Relaxed crystal structures

TaNbO5 (I41md), relaxed in r2SCAN:
{"group": "I4_1md", "cell": {"a": 3.85, "c": 26.096}, "sites": [["Ta", "4a", 0, 0, 0.073], ["Nb", "4a", 0, 0, 0.9273], ["O", "4a", 0, 0, -0.0008], ["O", "4a", 0, 0, 0.1558], ["O", "4a", 0, 0, 0.8416], ["O", "4a", 0, 0, 0.322], ["O", "4a", 0, 0, 0.6746]]}
